Relaxed surfaces of TaNiP (Pnma)

Miller indices refer to the conventional cell with roughly a = 6.1 Å, b = 3.6 Å, c = 7.0 Å. A slab's termination, or an adsorbate's site, needn't be the most stable one. Unless it was free, the lattice is the bulk crystal's, which may come from another functional.

A (210) slab (16 Ni, 16 P and 16 Ta atoms), relaxed in r2SCAN:
48
Lattice="7.0591 0 0 0 9.3649 0 0 0 23.3103" pbc="T T F"
P 2.636 2.388 7.41
P 0.894 7.07 7.41
Ta 1.316 4.551 7.943
Ta 2.214 9.233 7.943
Ni 0.419 1.883 8.128
Ni 3.11 6.565 8.128
Ni 4.013 4.053 8.316
Ni 6.576 8.735 8.316
P 6.166 3.575 8.625
P 4.423 8.258 8.625
Ta 4.711 1.427 8.722
Ta 5.878 6.11 8.722
P 0.799 0.448 9.799
P 2.731 5.13 9.799
Ta 2.346 2.54 10.018
Ta 1.184 7.222 10.018
Ni 0.418 4.554 10.42
Ni 3.111 9.236 10.42
Ni 6.575 2.098 10.641
Ni 4.014 6.78 10.641
Ta 4.72 4.099 10.96
Ta 5.868 8.781 10.96
P 4.414 1.548 11.217
P 6.175 6.23 11.217
P 0.884 3.135 12.093
P 2.645 7.817 12.093
Ta 1.191 0.584 12.35
Ta 2.339 5.266 12.35
Ni 3.045 2.584 12.67
Ni 0.484 7.267 12.67
Ni 3.948 0.129 12.891
Ni 6.641 4.811 12.891
Ta 5.875 2.143 13.292
Ta 4.713 6.825 13.292
P 4.328 4.235 13.512
P 6.26 8.917 13.512
Ta 1.181 3.255 14.588
Ta 2.348 7.938 14.588
P 2.636 1.107 14.685
P 0.894 5.789 14.685
Ni 0.483 0.63 14.994
Ni 3.047 5.312 14.994
Ni 3.949 2.8 15.183
Ni 6.64 7.482 15.183
Ta 4.846 0.132 15.367
Ta 5.743 4.814 15.367
P 6.166 2.295 15.9
P 4.423 6.977 15.9

A (210) slab with Cl added as an adsorbate (1 Cl, 16 Ni, 16 P and 16 Ta atoms), relaxed in r2SCAN with the first 28 atoms held:
49
Lattice="7.0591 0 0 0 9.3649 0 0 0 23.3103" pbc="T T F"
P 2.636 2.388 6.16
P 0.894 7.07 6.16
Ta 1.316 4.551 6.693
Ta 2.214 9.233 6.693
Ni 0.419 1.883 6.878
Ni 3.11 6.565 6.878
Ni 4.013 4.053 7.066
Ni 6.576 8.735 7.066
P 6.166 3.575 7.375
P 4.423 8.258 7.375
Ta 4.711 1.427 7.472
Ta 5.878 6.11 7.472
P 0.799 0.448 8.549
P 2.731 5.13 8.549
Ta 2.346 2.54 8.768
Ta 1.184 7.222 8.768
Ni 0.418 4.554 9.17
Ni 3.111 9.236 9.17
Ni 6.575 2.098 9.391
Ni 4.014 6.78 9.391
Ta 4.72 4.099 9.71
Ta 5.868 8.781 9.71
P 4.414 1.548 9.967
P 6.175 6.23 9.967
P 0.884 3.135 10.843
P 2.645 7.817 10.843
Ta 1.191 0.584 11.1
Ta 2.339 5.266 11.1
Ni 3.058 2.604 11.43
Ni 0.473 7.25 11.408
Ni 3.947 0.125 11.642
Ni 6.603 4.802 11.712
Ta 5.883 2.125 12.032
Ta 4.705 6.824 12.021
P 4.391 4.266 12.273
P 6.262 8.909 12.253
Ta 1.181 3.241 13.343
Ta 2.32 7.936 13.324
P 2.667 1.118 13.425
P 0.894 5.766 13.438
Ni 0.516 0.598 13.722
Ni 3.086 5.3 13.739
Ni 4 2.843 13.902
Ni 6.598 7.457 13.893
Ta 4.855 0.14 14.117
Ta 5.793 4.804 14.406
P 6.19 2.223 14.613
P 4.361 7.029 14.608
Cl 6.246 5.018 16.672

A (210) slab with Cl added as an adsorbate (1 Cl, 16 Ni, 16 P and 16 Ta atoms), relaxed in r2SCAN with the first 28 atoms held:
49
Lattice="7.0591 0 0 0 9.3649 0 0 0 23.3103" pbc="T T F"
P 2.636 2.388 6.16
P 0.894 7.07 6.16
Ta 1.316 4.551 6.693
Ta 2.214 9.233 6.693
Ni 0.419 1.883 6.878
Ni 3.11 6.565 6.878
Ni 4.013 4.053 7.066
Ni 6.576 8.735 7.066
P 6.166 3.575 7.375
P 4.423 8.258 7.375
Ta 4.711 1.427 7.472
Ta 5.878 6.11 7.472
P 0.799 0.448 8.549
P 2.731 5.13 8.549
Ta 2.346 2.54 8.768
Ta 1.184 7.222 8.768
Ni 0.418 4.554 9.17
Ni 3.111 9.236 9.17
Ni 6.575 2.098 9.391
Ni 4.014 6.78 9.391
Ta 4.72 4.099 9.71
Ta 5.868 8.781 9.71
P 4.414 1.548 9.967
P 6.175 6.23 9.967
P 0.884 3.135 10.843
P 2.645 7.817 10.843
Ta 1.191 0.584 11.1
Ta 2.339 5.266 11.1
Ni 0.486 7.274 11.415
Ni 3.036 2.598 11.454
Ni 3.963 0.129 11.624
Ni 6.632 4.793 11.622
Ta 5.864 2.147 12.059
Ta 4.721 6.831 12.05
P 4.345 4.251 12.262
P 6.26 8.93 12.25
P 2.659 1.094 13.348
P 0.867 5.858 13.311
Ta 2.363 7.957 13.336
Ta 1.147 3.292 13.379
Ni 0.503 0.645 13.739
Ni 3.034 5.387 13.754
Ni 6.655 7.523 13.94
Ni 3.982 2.779 13.964
Ta 4.861 0.13 14.109
Ta 5.815 4.833 14.1
P 6.157 2.283 14.678
P 4.467 6.997 14.669
Cl 2.492 3.766 15.482

A (210) slab with OH added as an adsorbate (1 H, 16 Ni, 1 O, 16 P and 16 Ta atoms), relaxed in r2SCAN with the first 28 atoms held:
50
Lattice="7.0591 0 0 0 9.3649 0 0 0 23.3103" pbc="T T F"
P 2.636 2.388 6.16
P 0.894 7.07 6.16
Ta 1.316 4.551 6.693
Ta 2.214 9.233 6.693
Ni 0.419 1.883 6.878
Ni 3.11 6.565 6.878
Ni 4.013 4.053 7.066
Ni 6.576 8.735 7.066
P 6.166 3.575 7.375
P 4.423 8.258 7.375
Ta 4.711 1.427 7.472
Ta 5.878 6.11 7.472
P 0.799 0.448 8.549
P 2.731 5.13 8.549
Ta 2.346 2.54 8.768
Ta 1.184 7.222 8.768
Ni 0.418 4.554 9.17
Ni 3.111 9.236 9.17
Ni 6.575 2.098 9.391
Ni 4.014 6.78 9.391
Ta 4.72 4.099 9.71
Ta 5.868 8.781 9.71
P 4.414 1.548 9.967
P 6.175 6.23 9.967
P 0.884 3.135 10.843
P 2.645 7.817 10.843
Ta 1.191 0.584 11.1
Ta 2.339 5.266 11.1
Ni 3.058 2.562 11.411
Ni 0.471 7.289 11.433
Ni 6.64 4.807 11.639
Ni 3.986 0.119 11.708
Ta 5.884 2.146 12.025
Ta 4.707 6.805 12.029
P 4.32 4.224 12.256
P 6.192 8.955 12.271
Ta 1.205 3.255 13.323
Ta 2.341 7.929 13.342
P 2.642 1.085 13.442
P 0.86 5.809 13.421
Ni 0.439 0.62 13.744
Ni 3.007 5.283 13.72
Ni 3.997 2.767 13.899
Ni 6.585 7.543 13.904
Ta 5.735 4.837 14.11
Ta 4.808 0.136 14.456
P 6.226 2.363 14.623
P 4.383 6.91 14.611
O 4.492 0.267 16.327
H 4.632 1.022 16.902

A (210) slab (16 Ni, 16 P and 16 Ta atoms), relaxed in HSE06+D4 with the first 28 atoms held:
48
Lattice="7.0591 0 0 0 9.3649 0 0 0 23.3103" pbc="T T F"
P 2.636 2.388 6.16
P 0.894 7.07 6.16
Ta 1.316 4.551 6.693
Ta 2.214 9.233 6.693
Ni 0.419 1.883 6.878
Ni 3.11 6.565 6.878
Ni 4.013 4.053 7.066
Ni 6.576 8.735 7.066
P 6.166 3.575 7.375
P 4.423 8.258 7.375
Ta 4.711 1.427 7.472
Ta 5.878 6.11 7.472
P 0.799 0.448 8.549
P 2.731 5.13 8.549
Ta 2.346 2.54 8.768
Ta 1.184 7.222 8.768
Ni 0.418 4.554 9.17
Ni 3.111 9.236 9.17
Ni 6.575 2.098 9.391
Ni 4.014 6.78 9.391
Ta 4.72 4.099 9.71
Ta 5.868 8.781 9.71
P 4.414 1.548 9.967
P 6.175 6.23 9.967
P 0.884 3.135 10.843
P 2.645 7.817 10.843
Ta 1.191 0.584 11.1
Ta 2.339 5.266 11.1
Ni 3.041 2.585 11.398
Ni 0.489 7.267 11.398
Ni 3.952 0.121 11.609
Ni 6.637 4.804 11.609
Ta 5.885 2.134 12.02
Ta 4.704 6.817 12.02
P 4.316 4.229 12.251
P 6.273 8.911 12.251
Ta 1.165 3.251 13.312
Ta 2.365 7.933 13.312
P 2.648 1.105 13.36
P 0.882 5.788 13.36
Ni 0.5 0.635 13.717
Ni 3.03 5.318 13.717
Ni 3.956 2.773 13.908
Ni 6.633 7.456 13.908
Ta 4.837 0.122 14.077
Ta 5.752 4.805 14.077
P 6.165 2.287 14.595
P 4.423 6.969 14.595

A (210) slab with Cl added as an adsorbate (1 Cl, 16 Ni, 16 P and 16 Ta atoms), relaxed in HSE06+D4 with the first 28 atoms held:
49
Lattice="7.0591 0 0 0 9.3649 0 0 0 23.3103" pbc="T T F"
P 2.636 2.388 6.16
P 0.894 7.07 6.16
Ta 1.316 4.551 6.693
Ta 2.214 9.233 6.693
Ni 0.419 1.883 6.878
Ni 3.11 6.565 6.878
Ni 4.013 4.053 7.066
Ni 6.576 8.735 7.066
P 6.166 3.575 7.375
P 4.423 8.258 7.375
Ta 4.711 1.427 7.472
Ta 5.878 6.11 7.472
P 0.799 0.448 8.549
P 2.731 5.13 8.549
Ta 2.346 2.54 8.768
Ta 1.184 7.222 8.768
Ni 0.418 4.554 9.17
Ni 3.111 9.236 9.17
Ni 6.575 2.098 9.391
Ni 4.014 6.78 9.391
Ta 4.72 4.099 9.71
Ta 5.868 8.781 9.71
P 4.414 1.548 9.967
P 6.175 6.23 9.967
P 0.884 3.135 10.843
P 2.645 7.817 10.843
Ta 1.191 0.584 11.1
Ta 2.339 5.266 11.1
Ni 3.049 2.605 11.409
Ni 0.483 7.249 11.389
Ni 3.953 0.12 11.609
Ni 6.592 4.792 11.67
Ta 5.89 2.114 12.008
Ta 4.697 6.818 11.995
P 6.277 8.901 12.242
P 4.384 4.261 12.256
Ta 1.163 3.239 13.32
Ta 2.341 7.927 13.3
P 2.678 1.112 13.356
P 0.889 5.769 13.361
Ni 0.533 0.613 13.693
Ni 3.08 5.312 13.705
Ni 3.997 2.821 13.866
Ni 6.585 7.426 13.861
Ta 4.851 0.133 14.077
Ta 5.819 4.785 14.347
P 6.181 2.209 14.562
P 4.371 7.019 14.559
Cl 6.284 4.992 16.599

A (210) slab with OH added as an adsorbate (1 H, 16 Ni, 1 O, 16 P and 16 Ta atoms), relaxed in HSE06+D4 with the first 28 atoms held:
50
Lattice="7.0591 0 0 0 9.3649 0 0 0 23.3103" pbc="T T F"
P 2.636 2.388 6.16
P 0.894 7.07 6.16
Ta 1.316 4.551 6.693
Ta 2.214 9.233 6.693
Ni 0.419 1.883 6.878
Ni 3.11 6.565 6.878
Ni 4.013 4.053 7.066
Ni 6.576 8.735 7.066
P 6.166 3.575 7.375
P 4.423 8.258 7.375
Ta 4.711 1.427 7.472
Ta 5.878 6.11 7.472
P 0.799 0.448 8.549
P 2.731 5.13 8.549
Ta 2.346 2.54 8.768
Ta 1.184 7.222 8.768
Ni 0.418 4.554 9.17
Ni 3.111 9.236 9.17
Ni 6.575 2.098 9.391
Ni 4.014 6.78 9.391
Ta 4.72 4.099 9.71
Ta 5.868 8.781 9.71
P 4.414 1.548 9.967
P 6.175 6.23 9.967
P 0.884 3.135 10.843
P 2.645 7.817 10.843
Ta 1.191 0.584 11.1
Ta 2.339 5.266 11.1
Ni 3.048 2.562 11.388
Ni 0.48 7.288 11.407
Ni 6.632 4.801 11.607
Ni 3.997 0.108 11.671
Ta 5.894 2.138 11.997
Ta 4.7 6.793 12.006
P 4.307 4.214 12.243
P 6.199 8.946 12.254
Ta 1.187 3.241 13.298
Ta 2.355 7.921 13.32
P 2.645 1.082 13.367
P 0.852 5.797 13.357
Ni 0.448 0.623 13.713
Ni 2.993 5.291 13.692
Ni 4.009 2.731 13.868
Ni 6.592 7.518 13.87
Ta 5.739 4.827 14.071
Ta 4.787 0.112 14.401
P 6.219 2.349 14.567
P 4.392 6.892 14.561
O 4.482 0.238 16.266
H 4.6 0.999 16.834
